Relaxed structures from a DFT study of N on O's site next to interstitial H in Ga2O3 (C2/m); on the O site with 3 Ga at a mean 1.87 Å

They can include metastable forms, forms that only their symmetry keeps from distorting, and reference structures, such as a clean host or a free molecule. Many lattices were held, and may come from another functional. Learned potentials proposed many of the starting structures, and made any amorphous part.

A supercell with the defect (68 Ga, 1 H, 1 N and 101 O atoms, charge +1, net moment 1 μB), relaxed in HSE06:
171
Lattice="-3.3507 -4.5598 -11.2842 -1.3888 -12.1593 5.641 -10.8679 6.0797 -5.6454" pbc="T T T"
Ga -13.523 1.518 -15.266
O -13.056 -4.558 -13.494
O -13.043 -1.511 -13.494
O -13.067 1.517 -13.488
Ga -10.174 -3.068 -12.955
Ga -10.27 -0.091 -12.994
O -9.183 -4.574 -12.659
O -9.203 -1.531 -12.665
Ga -13.393 -6.083 -12.34
Ga -13.39 -3.038 -12.335
Ga -13.431 -0.003 -12.331
O -11.508 -3.039 -11.651
O -11.509 -6.087 -11.65
O -5.39 -4.56 -11.649
O -11.531 0 -11.646
O -13.565 -7.606 -10.928
O -7.444 -6.085 -10.922
O -13.562 -4.556 -10.93
O -7.445 -3.035 -10.925
O -13.566 -1.513 -10.922
Ga -11.684 -10.644 -10.287
Ga -11.687 -7.59 -10.256
Ga -5.554 -6.081 -10.235
Ga -11.679 -4.555 -10.239
Ga -5.552 -3.042 -10.239
Ga -11.677 -1.522 -10.237
Ga -11.745 1.522 -10.223
O -9.715 1.517 -10.072
O -3.64 -6.083 -9.916
O -9.769 -4.563 -9.913
O -9.759 -1.516 -9.919
O -9.787 -7.603 -9.844
Ga -8.78 -9.126 -9.629
Ga -8.775 -6.078 -9.62
Ga -8.78 -3.046 -9.622
Ga -8.743 -0.028 -9.608
O -12.029 -12.157 -9.11
O -12.048 -9.141 -9.111
O -5.897 -7.604 -9.08
O -12.039 -6.071 -9.087
O -5.897 -4.559 -9.085
O -12.021 -3.03 -9.082
O -5.902 -1.519 -9.082
O -11.995 0.01 -9.081
O -11.981 3.042 -9.084
O -8.323 -9.15 -7.852
O -8.295 -6.071 -7.853
O -8.319 -3.033 -7.85
O -8.364 -12.153 -7.847
O -8.325 0.012 -7.846
Ga -11.679 -9.07 -7.351
Ga -5.434 -13.678 -7.305
Ga -5.383 -10.639 -7.316
Ga -5.436 -7.602 -7.309
Ga -11.583 -6.036 -7.309
Ga -5.454 -4.56 -7.31
Ga -11.569 -3.019 -7.305
Ga -5.447 -1.518 -7.307
Ga -11.565 0.007 -7.295
Ga -11.566 3.045 -7.296
O -4.43 -12.169 -7.016
O -4.428 -9.108 -7.02
N -10.573 -7.602 -7
O -4.46 -6.078 -7.017
O -10.577 -4.53 -7.022
O -4.465 -3.041 -7.017
O -10.575 -1.507 -7.018
O -10.569 1.526 -7.048
O -10.577 4.563 -7.034
O -10.684 -10.666 -6.868
Ga -8.671 -13.687 -6.688
Ga -8.538 -10.646 -6.695
Ga -8.635 -7.598 -6.693
Ga -8.666 -4.556 -6.693
Ga -2.572 -3.041 -6.685
Ga -8.668 -1.522 -6.684
Ga -8.668 1.521 -6.675
O -6.776 -13.673 -6.009
O -6.719 -10.652 -6.008
O -12.939 -9.144 -6.001
O -6.774 -7.614 -6.009
O -12.92 -6.067 -6.004
O -6.778 -4.556 -6.003
O -6.781 -1.512 -6.008
O -6.774 1.525 -6.015
H -10.858 -10.659 -5.832
O -8.821 -12.147 -5.292
O -8.802 -9.165 -5.283
O -8.816 -6.067 -5.275
O -2.729 -4.565 -5.268
O -8.832 -3.035 -5.281
O -2.707 -1.526 -5.274
O -8.831 0.005 -5.284
O -8.832 3.039 -5.289
Ga -6.913 -12.171 -4.591
Ga -6.914 -9.123 -4.584
Ga -13.079 -7.59 -4.602
Ga -6.945 -6.076 -4.593
Ga -6.949 -3.039 -4.598
Ga -6.941 -0.005 -4.597
Ga -6.936 3.026 -4.621
O -11.127 -7.604 -4.38
O -5.029 -15.199 -4.267
O -5.011 -12.166 -4.264
O -5.015 -9.123 -4.268
O -5.039 -6.091 -4.266
O -11.163 -4.555 -4.277
O -5.041 -3.034 -4.266
O -11.158 -1.516 -4.272
O -5.032 0.002 -4.27
O -11.152 1.521 -4.281
Ga -4.029 -13.687 -3.977
Ga -4.024 -10.644 -3.979
Ga -10.129 -9.098 -3.98
Ga -4.035 -7.601 -3.978
Ga -10.169 -6.067 -3.996
Ga -4.075 -4.561 -3.972
Ga -10.172 -3.037 -3.984
Ga -4.049 -1.518 -3.978
Ga -10.166 0 -3.983
Ga -10.168 3.04 -3.981
O -7.27 -10.648 -3.441
O -7.29 -7.607 -3.441
O -7.278 -4.559 -3.435
O -7.286 -1.521 -3.437
O -7.284 1.519 -3.444
O -3.571 -13.69 -2.2
O -3.579 -10.64 -2.204
O -9.73 -9.123 -2.215
O -3.579 -7.596 -2.204
O -9.726 -6.087 -2.221
O -3.587 -4.56 -2.207
O -9.704 -3.044 -2.213
O -3.579 -1.524 -2.208
O -3.589 1.522 -2.206
Ga -6.816 -10.643 -1.666
Ga -6.821 -7.602 -1.672
Ga -6.822 -4.563 -1.666
Ga -6.823 -1.531 -1.668
O -5.836 -12.166 -1.375
O -5.835 -9.12 -1.377
O -5.841 -6.083 -1.358
O -11.968 -4.558 -1.377
O -5.84 -3.046 -1.348
Ga -10.064 -7.596 -1.051
Ga -10.061 -4.56 -1.061
Ga -3.922 -0.004 -1.05
Ga -3.929 -12.158 -1.049
Ga -3.924 -9.119 -1.049
Ga -3.926 -6.08 -1.047
Ga -3.925 -3.04 -1.047
O -2.04 -9.11 -0.361
O -8.167 -7.601 -0.378
O -2.037 -6.073 -0.361
O -8.164 -4.566 -0.37
O -2.038 -3.043 -0.363
O -10.228 -6.086 0.348
O -4.096 -10.634 0.364
O -4.093 -7.592 0.365
O -4.095 -4.561 0.364
Ga -2.209 -10.633 1.049
Ga -2.201 -7.599 1.049
Ga -2.2 -4.561 1.048
O -6.423 -9.118 1.37
O -6.44 -6.08 1.416
Ga -5.436 -7.6 1.649
Ga -5.433 -10.638 1.66
O -2.53 -12.163 2.204
O -2.551 -9.115 2.208
O -2.538 -6.08 2.21
Ga -2.089 -12.155 3.982
